Relaxed structures: amorphous As27Ge7Te66

A learned potential made each cell by melting and quenching, and set its density. DFT then relaxed only the atoms.

A cell of the glass (As22Ge6Te54), relaxed in r2SCAN-D3:
82
Lattice="14.0185 0 0 0 14.0185 0 0 0 14.0185" pbc="T T T"
Te 13.35 3.355 0.161
Te 0.881 7.071 0.175
Te 2.552 4.16 0.392
As 10.025 10.664 0.513
Te 10.561 3.555 0.578
Te 6.843 7.25 0.662
Te 4.006 1.751 0.905
Te 6.361 10.015 0.902
Te 10.647 13.231 1.379
Te 0.766 13.584 1.544
As 7.192 3.84 1.624
Te 9.303 7.482 1.974
As 1.342 10.259 2.01
Te 6.586 13.651 2.289
Te 2.264 7.835 2.552
Te 10.518 1.955 2.803
Ge 12.731 12.792 2.924
Ge 7.823 1.841 3.002
Te 5.116 4.249 3.162
Te 13.06 10.218 3.395
Te 3.311 11.479 3.362
Te 8.613 9.641 3.54
Te 1.822 1.318 3.617
Te 13.633 4.325 3.927
Te 12.228 6.668 4.202
As 6.535 6.133 4.305
Te 4.221 8.924 4.8
Te 8.647 4.737 5.142
As 1.802 5.26 5.07
Ge 2.86 13.409 5.175
Te 12.504 13.909 5.301
Te 8.906 12.997 5.367
Te 7.429 2.246 5.547
Te 5.671 13.269 5.477
Te 2.82 3.042 5.939
As 10.565 10.818 5.9
Te 9.428 8.448 6.229
Te 0.217 10.115 6.25
Te 4.864 6.486 6.314
Ge 0.615 12.759 6.368
Ge 12.32 6.374 6.82
As 4.005 10.404 7.053
Te 11.226 3.999 7.268
Te 0.848 6.313 7.329
Te 6.589 10.568 7.278
As 9.614 13.932 7.794
Te 13.448 2.612 8.009
As 11.346 8.146 8.212
Te 5.463 2.864 8.377
Te 10.685 11.6 8.43
Te 6.559 5.969 8.899
Te 0.204 13.568 8.852
Te 0.948 9.439 8.982
Te 3.808 8.789 9.119
As 3.035 2.244 9.243
Te 6.868 8.796 9.447
Te 7.55 13.497 9.368
Te 4.19 12.64 9.62
As 8.773 3.255 9.665
As 10.702 6.558 10.003
Ge 1.702 11.776 9.954
As 6.881 1.819 10.328
Te 2.216 4.529 10.285
As 12.677 3.154 10.518
Te 10.52 1.699 10.864
Te 3.597 0.717 11.32
Te 7.82 5.064 11.348
Te 12.959 6.798 11.402
As 11.411 9.971 11.364
As 9.698 8.138 11.657
Te 13.793 1.474 12.228
As 3.961 4.565 12.206
As 2.169 8.24 12.226
Te 9.589 11.712 12.166
Te 4.54 7.13 12.348
Te 5.304 10.752 12.47
Te 1.051 11.843 12.463
As 11.303 7.333 13.425
As 2.891 10.261 13.475
Te 7.481 0.391 13.703
As 6.181 2.655 13.708
As 12.143 9.662 13.714

A cell of the glass (As22Ge5Te53), relaxed in r2SCAN-D3:
80
Lattice="13.9097 0 0 0 13.9097 0 0 0 13.9097" pbc="T T T"
As 13.279 13.855 0.061
Te 3.475 4.245 0.502
As 9.281 2.964 0.616
As 10.313 12.195 0.621
Ge 1.252 2.851 0.83
Te 9.258 7.468 1.157
As 5.386 8.409 1.32
Te 4.801 12.292 1.273
As 4.233 0.958 1.57
Te 13.562 4.767 1.618
Te 2.669 8.305 1.635
Te 8.595 13.666 2.013
Te 11.774 8.353 2.062
Te 7.26 3.394 2.175
Te 1.803 1.009 2.6
Te 0.285 10.733 2.585
As 5.984 6.782 2.986
Te 11.013 2.707 3.359
As 8.263 11.602 3.567
Te 1.363 5.381 3.684
Te 12.623 12.622 3.775
As 10.786 5.417 3.991
Te 5.548 12.019 3.993
As 8.6 2.278 4.241
As 2.526 8.625 4.195
As 2.297 11.084 4.237
Te 5.272 0.743 4.618
Te 8.234 4.991 4.748
Te 5.2 8.277 4.903
Te 10.107 8.324 4.888
Te 4.755 4.119 5.015
Te 0.262 3.691 5.668
Te 9.233 12.758 5.699
Te 12.637 8.899 5.948
As 12.554 11.518 6.208
Te 12.034 5.28 6.309
Ge 4.462 6.252 6.592
Te 1.204 11.074 6.645
Te 2.195 0.874 6.738
Te 13.272 0.93 7.144
Te 8.145 6.689 7.12
Te 2.058 6.863 7.416
As 5.359 11.808 7.432
Te 9.915 1.851 7.564
Te 5.566 3.2 7.624
Ge 7.829 12.095 7.813
As 6.027 5.673 8.409
Te 5.481 9.384 8.472
Te 8.84 9.824 8.72
As 2.371 0.657 9.315
Te 8.543 0.148 9.424
Te 9.96 3.78 9.537
As 13.25 5.993 9.458
Te 4.671 13.228 9.526
Te 13.819 13.452 9.643
Te 10.862 11.532 9.665
As 12.556 3.624 9.906
As 2.857 7.179 9.89
As 12.609 9.572 10.13
Te 2.102 9.697 10.065
Te 2.23 3.808 10.178
Te 11.204 7.358 10.378
Ge 5.88 9.902 11.007
Te 6.289 3.429 11.101
As 1.124 6.001 11.213
Te 7.408 7.847 11.566
Te 7.053 12.161 11.746
Ge 3.877 3.078 12.127
Te 3.613 10.017 12.32
Te 12.414 3.535 12.515
As 12.46 10.29 12.519
Te 0.61 11.982 12.502
As 0.474 1.755 12.653
Te 10.958 0.133 12.794
Te 3.527 0.542 12.798
Te 7.388 1.677 12.918
Te 5.696 6.591 13.349
Te 8.727 10.485 13.32
Te 9.727 5.367 13.374
Te 13.351 8.109 13.628

A cell of the glass (As22Ge6Te54), relaxed in r2SCAN-D3:
82
Lattice="14.0185 0 0 0 14.0185 0 0 0 14.0185" pbc="T T T"
Te 11.537 0.759 0.08
Te 5.919 5.107 0.184
Te 8.045 12.71 0.222
As 3.273 4.949 0.512
Te 3.748 12.929 0.532
Te 11.765 10.562 0.6
Te 9.053 2.717 0.775
As 6.065 2.595 0.943
Te 8.943 9.792 1.453
Te 4.959 8.666 1.642
Te 9.433 6.882 1.723
Te 3.435 2.689 1.839
Te 6.002 13.314 2.198
As 12.337 3.234 2.391
Te 12.689 5.86 2.814
Te 0.444 9.037 3.141
As 9.993 3.09 3.228
Te 7.242 6.108 3.243
Ge 12.509 10.792 3.155
As 9.946 0.605 3.341
Te 2.24 11.304 3.366
Te 1.344 5.594 3.777
Te 5.826 10.267 3.81
Te 13.627 13.04 3.96
Te 3.592 0.015 4.089
Te 1.371 2.996 4.534
Te 7.669 0.517 4.72
Te 10.846 9.894 4.914
Te 5.186 4.056 5.282
As 7.866 7.624 5.306
Te 10.968 5.851 5.379
Te 11.379 13.954 5.402
Te 5.382 8.345 5.763
As 0.766 8.678 5.972
Te 2.427 10.658 6.1
As 4.536 0.53 6.447
Te 7.767 3.377 6.426
Te 13.332 3.06 6.465
Ge 12.692 9.802 6.808
Te 5.683 12.101 6.853
Te 8.4 12.811 6.9
Te 1.935 0.305 7.219
Te 8.459 5.985 7.299
Te 4.42 5.629 7.405
As 12.37 5.737 7.62
As 0.921 5.828 7.58
Te 12.795 12.111 8.126
Te 10.152 2.698 8.406
Te 11.565 8.139 8.509
Te 1.729 8.132 8.618
Ge 0.656 2.407 8.65
As 2.673 12.453 8.981
Te 5.585 9.622 9.336
Te 4.651 3.896 9.62
As 8.362 1.297 9.672
As 8.672 11.484 9.737
As 0.588 4.639 9.753
Te 12.716 1.2 9.919
As 0.553 11.546 9.998
As 6.391 11.838 10.539
Te 10.689 4.965 10.704
Te 7.919 5.078 10.763
As 2.735 5.186 10.864
Te 13.52 7.967 10.94
Te 3.041 0.072 10.967
Te 9.758 13.506 10.99
Ge 0.465 13.765 11.184
Te 9.738 9.472 11.272
Te 5.135 7.896 11.461
As 8.251 2.668 11.777
As 3.153 9.563 12.007
Te 5.927 1.66 12.455
As 2.516 3.505 12.65
Te 11.452 7.004 12.674
Ge 6.676 10.969 12.822
As 7.993 8.905 13.116
Te 0.238 4.596 13.344
Te 1.347 8.142 13.319
Te 0.233 0.037 13.814
Te 0.524 11.039 13.814
Ge 4.486 10.521 13.879
As 11.789 3.365 14.005

A cell of the glass (As22Ge6Te54), relaxed in r2SCAN-D3:
82
Lattice="14.0185 0 0 0 14.0185 0 0 0 14.0185" pbc="T T T"
Te 8.753 6.975 0.08
Ge 10.583 10.451 0.166
Te 5.423 9.266 0.576
Te 12.963 11.092 1.048
As 12.973 2.72 1.146
Te 3.029 12.023 1.401
Te 7.087 3.26 1.568
Te 3.628 5.884 1.557
Te 6.529 12.9 1.573
As 1.34 2.69 1.775
Te 9.211 9.701 2.247
Te 8.763 6.21 2.75
Te 0.907 7.154 2.811
Te 8.615 0.06 2.939
Te 11.489 5.783 2.93
Te 0.395 13.506 3.05
As 4.43 13.671 3.037
Ge 4.767 8.996 3.093
Te 12.305 1.246 3.243
Te 2.324 10.013 3.226
As 5.165 6.58 3.635
Te 1.106 4.46 3.732
Te 10.099 11.801 3.724
Te 5.399 2.937 3.839
As 6.411 10.565 4.107
Te 9.653 2.907 4.447
Te 12.75 7.844 4.444
Te 1.917 0.641 5.048
Te 4.717 12.251 5.179
As 3.389 6.38 5.43
Ge 7.328 2.746 5.601
Te 12.721 11.982 5.836
Te 6.968 8.829 5.959
As 10.262 4.549 6.428
As 0.568 9.31 6.498
Te 4.109 4.095 6.673
Te 10.553 9.095 6.803
Te 7.662 4.983 6.91
Ge 0.816 13.106 6.881
As 12.986 2.232 7.003
Te 4.398 8.203 7.026
As 9.877 0.626 7.182
Te 7.273 0.839 7.355
Te 0.057 4.649 7.376
As 12.713 10.212 7.824
Te 2.165 11.096 7.771
As 10.795 2.752 8.082
Te 1.568 7.484 8.071
Te 0.079 0.687 8.82
Te 9.953 7.416 8.956
As 3.639 5.004 9.11
Te 6.683 10.837 9.322
Te 10.084 13.327 9.53
As 1.313 4.147 9.628
Te 3.404 13.598 9.63
As 8.872 3.186 10.027
Te 4.564 2.879 10.348
Te 6.683 7.038 10.377
As 9.734 9.642 10.615
Te 5.934 13.123 10.711
Te 0.687 6.369 10.904
Ge 10.392 1.453 11.004
Te 13.751 12.196 10.984
Te 10.394 5.042 11.067
Te 3.611 9.321 11.26
Te 12.84 2.362 11.39
As 7.381 9.369 11.427
As 4.381 6.847 11.673
As 2.188 12.663 11.776
Te 6.762 3.713 11.876
Te 11.376 8.535 12.476
Te 9.238 11.924 12.571
Ge 13.656 10.219 12.695
Te 2.112 0.761 13.398
Te 0.154 5.193 13.422
Te 1.925 9.206 13.423
As 12.98 0.83 13.539
Te 10.102 1.086 13.592
Te 6.421 1.318 13.608
As 2.243 3.769 13.758
Te 9.746 4.176 13.751
As 5.561 6.749 13.943

A cell of the glass (As22Ge6Te54), relaxed in r2SCAN-D3:
82
Lattice="14.0185 0 0 0 14.0185 0 0 0 14.0185" pbc="T T T"
As 0.495 10.982 0.063
As 13.998 7.443 0.532
Te 7.952 8.719 0.542
Ge 8.252 0.905 0.634
Te 6.437 6.504 0.606
Te 4.381 13.965 0.556
As 0.129 3.764 0.922
Te 3.165 11.415 0.86
Ge 10.562 12.167 0.957
Te 10.655 1.895 1.124
Te 2.393 5.159 1.174
Te 6.208 2.47 1.432
Te 2.098 1.104 1.573
Te 8.096 12.523 1.662
As 11.255 9.925 1.794
Te 11.864 13.85 2.512
Te 13.636 10.809 2.578
As 12.551 4.307 2.68
Te 3.105 8.593 2.735
Te 8.749 5.154 2.811
Te 13.119 6.881 2.96
Ge 3.267 12.059 3.473
As 2.356 6.206 3.612
As 9.742 7.423 3.74
Te 4.843 5.341 3.838
As 1.645 13.858 3.796
Te 5.649 12.584 4.274
Te 13.227 2.783 4.727
As 2.297 10.144 4.688
Te 7.543 8.391 4.914
Te 9.563 2.082 5.099
Te 5.567 1.331 5.222
As 11.957 9.45 5.31
Ge 2.945 1.105 5.455
As 8.689 4.526 5.457
Te 1.786 3.419 5.601
Te 10.852 6.04 5.753
Te 12.5 11.958 5.819
Te 0.034 8.026 6.062
As 5.191 6.202 6.336
As 8.701 10.309 6.306
Te 4.238 10.213 6.493
Te 5.64 3.722 7.177
Te 2.761 6.423 7.395
As 10.61 9.153 7.391
Te 2.274 13.699 7.578
Te 13.726 0.624 7.729
As 10.163 1.605 7.651
As 0.806 9.82 7.828
Te 13.277 4.665 8.169
As 7.319 9.885 8.35
As 3.016 8.859 8.408
Te 11.472 11.467 8.402
Te 8.509 13.698 8.357
Te 7.539 7.267 8.624
Te 9.002 3.711 8.724
Te 6.275 1.063 9.226
As 0.262 2.588 9.462
Te 3.719 4.427 9.675
Ge 11.313 4.322 9.81
Te 13.339 8.986 9.827
Te 4.487 12.599 10.206
Te 9.06 10.29 10.354
Te 2.003 11.366 10.884
Te 12.25 2.285 11.138
Te 10.861 6.541 11.171
As 8.071 7.937 11.183
Te 1.556 5.076 11.409
Te 5.443 9.036 11.366
Te 3.927 2.309 11.52
Te 1.312 7.856 11.455
Te 1.042 13.871 11.614
Te 7.773 0.842 12.021
Te 7.281 5.077 12.205
Te 6.05 11.625 12.28
Te 11.274 12.612 12.505
Ge 6.153 2.758 12.801
Te 4.078 7.586 13.298
As 13.207 5.404 13.372
Te 12.112 9.117 13.5
Te 10.574 5.25 13.603
As 13.582 13.318 13.684

A cell of the glass (As22Ge5Te53), relaxed in r2SCAN-D3:
80
Lattice="13.9097 0 0 0 13.9097 0 0 0 13.9097" pbc="T T T"
As 12.351 9.522 0.121
Te 7.815 12.392 0.468
Te 12.269 12.179 0.576
Te 3.131 3.382 0.89
Te 13.345 4.898 1.057
Te 1.044 7.175 1.479
Te 7.986 9.694 1.532
Te 1.756 10.473 1.623
Te 0.035 1.314 1.722
Te 6.331 4.42 1.742
Te 11.134 8.358 2.118
Te 9.796 1.76 2.518
Te 3.678 12.735 2.52
Ge 8.819 13.279 2.697
Te 8.718 5.487 2.845
As 2.238 1.962 2.941
Ge 12.429 11.994 3.162
Te 5.524 1.045 3.295
Te 5.497 10.84 3.372
As 4.581 6.981 3.515
As 13.295 7.734 3.459
Te 12.775 4.322 3.764
Te 0.385 10.211 4.001
Te 13.249 0.336 4.195
Te 10.116 11.553 4.224
Te 4.993 4.485 4.287
Te 1.552 4.17 4.389
As 7.324 13.672 4.607
As 6.501 7.959 4.773
As 8.763 1.809 4.94
As 7.728 5.834 5.241
Te 2.871 7.695 5.398
As 2.634 11.925 5.908
Te 9.982 7.164 6.07
Te 5.105 11.211 6.133
As 10.51 0.708 6.417
Te 2.827 0.489 6.882
As 5.075 8.14 6.854
Te 12.098 10.524 6.905
Te 8.666 9.424 6.985
Te 10.886 3.279 7.061
Te 5.822 2.443 7.502
Te 13.656 12.781 7.518
Te 8.612 13.235 7.803
Te 0.523 9.054 7.868
As 5.238 13.853 7.904
Te 5.869 5.85 8.019
As 1.864 11.332 8.205
Te 2.167 3.879 8.604
Te 12.547 6.199 8.945
As 12.589 3.518 9.065
Te 7.797 2.894 9.429
As 2.595 7.843 9.489
Ge 9.132 9.285 9.539
Ge 3.797 5.689 9.561
Te 4.704 9.443 9.782
Te 12.636 0.22 10.322
Te 8.567 6.886 10.33
As 1.48 0.507 10.396
Te 11.523 9.933 10.363
As 9.132 13.12 10.379
Te 7.502 11.05 10.61
Te 4.84 13.685 10.59
Ge 7.287 0.832 10.958
As 1.778 2.892 11.007
Te 10.849 3.875 11.12
As 4.237 2.678 11.315
Te 13.018 6.2 11.674
Te 1.549 7.816 11.927
Te 4.361 5.302 12.061
Te 1.541 10.812 12.089
Te 11.495 1.565 12.501
Te 4.198 10.162 12.45
As 9.526 7.353 12.723
As 10.28 9.762 12.686
Te 1.654 13.859 12.942
Te 8.309 4.216 13.256
As 4.101 1.352 13.419
Te 7.197 1.68 13.476
Te 7.084 8.032 13.514
